Relaxed structures from a DFT study of S at the Σ5 (210)[001] symmetric tilt grain boundary in fcc Cu

They can include metastable forms and reference structures, such as a clean host or a free molecule. Learned potentials proposed many of the starting structures, and made any amorphous part.

A slab (Cu180S), relaxed in r2SCAN with the first 30 atoms held:
181
Lattice="10.727 0 0 3.5757 7.9954 0 0 0 36.25" pbc="T T F"
Cu 2.678 0.809 16.051
Cu 6.254 0.809 16.051
Cu 9.829 0.809 16.051
Cu 4.466 4.806 16.051
Cu 8.042 4.806 16.051
Cu 11.617 4.806 16.051
Cu 4.466 2.399 16.594
Cu 8.042 2.399 16.594
Cu 11.617 2.399 16.594
Cu 6.254 6.396 16.594
Cu 9.829 6.396 16.594
Cu 13.405 6.396 16.594
Cu 2.678 3.949 17.728
Cu 6.254 3.949 17.728
Cu 9.829 3.949 17.728
Cu 4.466 7.947 17.728
Cu 8.042 7.947 17.728
Cu 11.617 7.947 17.728
Cu 4.466 2.401 18.861
Cu 8.042 2.401 18.861
Cu 11.617 2.401 18.861
Cu 6.254 6.399 18.861
Cu 9.829 6.399 18.861
Cu 13.405 6.399 18.861
Cu 2.678 0.811 19.405
Cu 6.254 0.811 19.405
Cu 9.829 0.811 19.405
Cu 4.466 4.809 19.405
Cu 8.042 4.809 19.405
Cu 11.617 4.809 19.405
S 9.827 1.928 5.278
Cu 0.945 1.559 6.406
Cu 7.984 1.557 6.406
Cu 4.458 1.615 6.497
Cu 2.683 5.601 6.509
Cu 6.256 5.594 6.5
Cu 9.811 5.673 6.488
Cu 9.825 3.263 7.085
Cu 2.683 3.191 7.187
Cu 6.242 3.185 7.186
Cu 4.486 7.169 7.186
Cu 8.017 7.204 7.179
Cu 11.611 7.177 7.189
Cu 2.668 0.791 7.922
Cu 6.251 0.779 7.91
Cu 9.832 0.777 7.91
Cu 4.467 4.773 7.928
Cu 8.036 4.79 7.935
Cu 11.611 4.791 7.93
Cu 8.04 2.404 8.74
Cu 11.612 2.411 8.742
Cu 4.463 2.409 8.783
Cu 6.255 6.41 8.782
Cu 9.818 6.411 8.776
Cu 13.406 6.413 8.778
Cu 9.826 3.996 9.52
Cu 0.886 0.018 9.555
Cu 4.462 0.013 9.571
Cu 8.042 0.018 9.552
Cu 2.671 4.009 9.569
Cu 6.256 4.008 9.568
Cu 9.828 1.601 10.335
Cu 2.671 1.601 10.362
Cu 6.257 1.601 10.357
Cu 4.465 5.599 10.362
Cu 8.042 5.6 10.367
Cu 11.612 5.601 10.363
Cu 4.465 3.199 11.16
Cu 8.047 3.198 11.15
Cu 11.609 3.199 11.151
Cu 6.248 7.201 11.162
Cu 9.833 7.2 11.155
Cu 13.403 7.199 11.163
Cu 9.828 4.8 11.944
Cu 0.884 0.806 11.952
Cu 4.465 0.808 11.96
Cu 8.044 0.807 11.952
Cu 2.673 4.804 11.953
Cu 6.257 4.802 11.956
Cu 2.674 2.416 12.758
Cu 6.256 2.415 12.758
Cu 9.827 2.411 12.753
Cu 4.463 6.412 12.761
Cu 8.042 6.416 12.758
Cu 11.616 6.413 12.763
Cu 2.676 0.017 13.568
Cu 6.254 0.015 13.565
Cu 9.828 0.014 13.57
Cu 4.465 4.013 13.563
Cu 8.044 4.012 13.565
Cu 11.613 4.012 13.563
Cu 0.888 1.6 14.326
Cu 4.466 1.602 14.328
Cu 8.041 1.601 14.327
Cu 2.676 5.597 14.327
Cu 6.255 5.599 14.325
Cu 9.828 5.598 14.322
Cu 2.677 3.24 15.164
Cu 6.254 3.241 15.164
Cu 9.83 3.24 15.162
Cu 4.466 7.238 15.165
Cu 8.042 7.239 15.166
Cu 11.616 7.239 15.167
Cu 2.678 3.24 20.294
Cu 6.254 3.24 20.293
Cu 9.829 3.24 20.294
Cu 4.466 7.238 20.293
Cu 8.041 7.238 20.294
Cu 11.617 7.238 20.294
Cu 0.889 1.601 21.133
Cu 4.465 1.601 21.132
Cu 8.041 1.601 21.133
Cu 2.678 5.599 21.132
Cu 6.254 5.599 21.133
Cu 9.828 5.599 21.133
Cu 2.676 0.018 21.886
Cu 6.252 0.017 21.885
Cu 9.828 0.018 21.885
Cu 4.465 4.015 21.885
Cu 8.04 4.015 21.886
Cu 11.615 4.016 21.884
Cu 2.676 2.417 22.703
Cu 6.252 2.417 22.703
Cu 9.827 2.417 22.703
Cu 4.464 6.415 22.703
Cu 8.039 6.415 22.704
Cu 11.615 6.415 22.703
Cu 0.887 0.81 23.507
Cu 4.464 0.81 23.507
Cu 8.039 0.81 23.508
Cu 2.675 4.808 23.507
Cu 6.251 4.808 23.507
Cu 9.826 4.807 23.507
Cu 4.464 3.211 24.292
Cu 8.039 3.211 24.292
Cu 11.614 3.211 24.291
Cu 6.251 7.208 24.292
Cu 9.827 7.208 24.292
Cu 13.402 7.208 24.292
Cu 2.675 1.607 25.103
Cu 6.251 1.607 25.104
Cu 9.826 1.607 25.103
Cu 4.463 5.605 25.104
Cu 8.039 5.605 25.104
Cu 11.614 5.605 25.103
Cu 0.886 0.004 25.905
Cu 4.462 0.004 25.905
Cu 8.038 0.004 25.905
Cu 2.674 4.002 25.905
Cu 6.25 4.002 25.905
Cu 9.825 4.002 25.905
Cu 4.461 2.417 26.694
Cu 8.037 2.417 26.695
Cu 11.612 2.417 26.694
Cu 6.249 6.414 26.694
Cu 9.825 6.415 26.695
Cu 13.4 6.414 26.694
Cu 2.672 0.821 27.489
Cu 6.248 0.821 27.49
Cu 9.824 0.821 27.49
Cu 4.46 4.819 27.49
Cu 8.036 4.819 27.49
Cu 11.612 4.819 27.49
Cu 2.672 3.186 28.344
Cu 6.248 3.186 28.345
Cu 9.823 3.186 28.344
Cu 4.46 7.184 28.344
Cu 8.036 7.184 28.344
Cu 11.611 7.184 28.344
Cu 0.884 1.605 29.089
Cu 4.46 1.605 29.09
Cu 8.036 1.605 29.09
Cu 2.672 5.603 29.09
Cu 6.248 5.603 29.09
Cu 9.823 5.603 29.09
Cu 2.672 0.024 29.767
Cu 6.248 0.024 29.768
Cu 9.823 0.024 29.768
Cu 4.46 4.021 29.768
Cu 8.035 4.022 29.768
Cu 11.611 4.021 29.768

A slab (Cu179S), relaxed in r2SCAN with the first 30 atoms held:
180
Lattice="10.727 0 0 3.5757 7.9954 0 0 0 36.25" pbc="T T F"
Cu 2.678 0.809 16.051
Cu 6.254 0.809 16.051
Cu 9.829 0.809 16.051
Cu 4.466 4.806 16.051
Cu 8.042 4.806 16.051
Cu 11.617 4.806 16.051
Cu 4.466 2.399 16.594
Cu 8.042 2.399 16.594
Cu 11.617 2.399 16.594
Cu 6.254 6.396 16.594
Cu 9.829 6.396 16.594
Cu 13.405 6.396 16.594
Cu 2.678 3.949 17.728
Cu 6.254 3.949 17.728
Cu 9.829 3.949 17.728
Cu 4.466 7.947 17.728
Cu 8.042 7.947 17.728
Cu 11.617 7.947 17.728
Cu 4.466 2.401 18.861
Cu 8.042 2.401 18.861
Cu 11.617 2.401 18.861
Cu 6.254 6.399 18.861
Cu 9.829 6.399 18.861
Cu 13.405 6.399 18.861
Cu 2.678 0.811 19.405
Cu 6.254 0.811 19.405
Cu 9.829 0.811 19.405
Cu 4.466 4.809 19.405
Cu 8.042 4.809 19.405
Cu 11.617 4.809 19.405
Cu 4.477 1.621 6.51
Cu 8.026 1.619 6.51
Cu 2.671 5.613 6.501
Cu 6.25 5.619 6.496
Cu 9.829 5.635 6.502
Cu 2.679 3.205 7.196
Cu 6.255 3.207 7.173
Cu 9.815 3.215 7.194
Cu 4.459 7.174 7.212
Cu 8.026 7.212 7.171
Cu 11.628 7.21 7.175
Cu 2.642 0.802 7.909
Cu 6.252 0.781 7.929
Cu 9.858 0.805 7.908
Cu 4.465 4.776 7.918
Cu 8.038 4.797 7.92
Cu 11.612 4.785 7.922
Cu 11.611 2.397 8.702
Cu 4.457 2.417 8.77
Cu 8.046 2.422 8.77
Cu 6.252 6.424 8.771
Cu 9.828 6.425 8.777
Cu 13.398 6.427 8.774
Cu 0.888 0.03 9.548
Cu 4.459 0.018 9.567
Cu 8.043 0.021 9.568
Cu 2.663 4.014 9.56
Cu 6.251 4.016 9.564
Cu 9.839 4.015 9.562
Cu 2.667 1.61 10.346
Cu 9.837 1.611 10.348
Cu 6.252 1.61 10.351
Cu 4.461 5.605 10.352
Cu 8.04 5.605 10.352
Cu 11.618 5.612 10.357
Cu 4.458 3.206 11.155
Cu 8.045 3.207 11.155
Cu 11.616 3.206 11.152
Cu 6.247 7.205 11.159
Cu 9.827 7.209 11.164
Cu 13.409 7.208 11.162
Cu 0.889 0.812 11.949
Cu 9.83 4.812 11.95
Cu 4.46 0.813 11.952
Cu 8.044 0.815 11.951
Cu 2.675 4.81 11.953
Cu 6.252 4.808 11.953
Cu 2.674 2.418 12.757
Cu 6.252 2.418 12.755
Cu 9.831 2.419 12.757
Cu 4.464 6.414 12.761
Cu 8.039 6.416 12.758
Cu 11.618 6.419 12.76
Cu 2.675 0.018 13.566
Cu 6.252 0.02 13.565
Cu 9.829 0.02 13.567
Cu 4.463 4.014 13.562
Cu 8.042 4.015 13.562
Cu 11.615 4.017 13.563
Cu 0.89 1.603 14.326
Cu 4.463 1.602 14.326
Cu 8.041 1.602 14.326
Cu 2.676 5.599 14.327
Cu 6.253 5.599 14.327
Cu 9.828 5.6 14.326
Cu 2.678 3.241 15.164
Cu 6.254 3.241 15.161
Cu 9.83 3.242 15.163
Cu 4.466 7.239 15.165
Cu 8.041 7.239 15.162
Cu 11.617 7.24 15.164
Cu 2.677 3.242 20.294
Cu 6.255 3.241 20.296
Cu 9.83 3.241 20.297
Cu 4.466 7.239 20.293
Cu 8.041 7.239 20.294
Cu 11.617 7.239 20.296
Cu 0.891 1.603 21.133
Cu 4.463 1.603 21.132
Cu 8.042 1.604 21.133
Cu 2.677 5.6 21.13
Cu 6.253 5.601 21.131
Cu 9.83 5.601 21.131
Cu 2.676 0.02 21.887
Cu 6.252 0.022 21.885
Cu 9.829 0.021 21.886
Cu 4.464 4.017 21.886
Cu 8.043 4.019 21.888
Cu 11.615 4.018 21.891
Cu 2.673 2.419 22.705
Cu 6.251 2.42 22.704
Cu 9.831 2.418 22.704
Cu 4.463 6.417 22.699
Cu 8.039 6.419 22.7
Cu 11.617 6.417 22.704
Cu 0.887 0.81 23.512
Cu 4.461 0.815 23.507
Cu 8.043 0.814 23.507
Cu 2.676 4.813 23.503
Cu 6.251 4.811 23.504
Cu 9.829 4.816 23.508
Cu 4.46 3.213 24.292
Cu 8.043 3.212 24.288
Cu 11.615 3.21 24.301
Cu 6.247 7.211 24.294
Cu 9.828 7.212 24.286
Cu 13.407 7.211 24.294
Cu 2.669 1.609 25.111
Cu 6.252 1.61 25.101
Cu 9.833 1.609 25.112
Cu 4.463 5.611 25.1
Cu 8.034 5.612 25.101
Cu 11.62 5.611 25.108
Cu 0.887 0.01 25.922
Cu 4.458 0.009 25.894
Cu 8.043 0.009 25.899
Cu 2.672 4.011 25.894
Cu 6.251 4.009 25.894
Cu 9.828 4.01 25.891
Cu 4.459 2.423 26.686
Cu 8.041 2.422 26.686
Cu 11.612 2.411 26.734
Cu 6.248 6.429 26.702
Cu 9.825 6.423 26.687
Cu 13.404 6.427 26.705
Cu 2.674 0.825 27.516
Cu 6.249 0.822 27.474
Cu 9.825 0.817 27.517
Cu 4.466 4.827 27.482
Cu 8.04 4.824 27.477
Cu 11.605 4.825 27.484
Cu 2.674 3.209 28.328
Cu 6.253 3.19 28.329
Cu 9.82 3.206 28.324
Cu 8.029 7.202 28.339
Cu 4.468 7.191 28.351
Cu 11.614 7.19 28.352
Cu 4.472 1.608 29.066
Cu 8.025 1.602 29.067
Cu 2.672 5.596 29.068
Cu 6.273 5.589 29.07
Cu 9.802 5.619 29.076
Cu 0.885 1.685 29.162
Cu 6.243 0.031 29.762
Cu 4.471 4.02 29.753
Cu 8.04 4.011 29.761
Cu 11.598 4.092 29.773
Cu 6.311 7.979 29.856
Cu 13.344 7.978 29.855
S 0.888 0.361 30.974
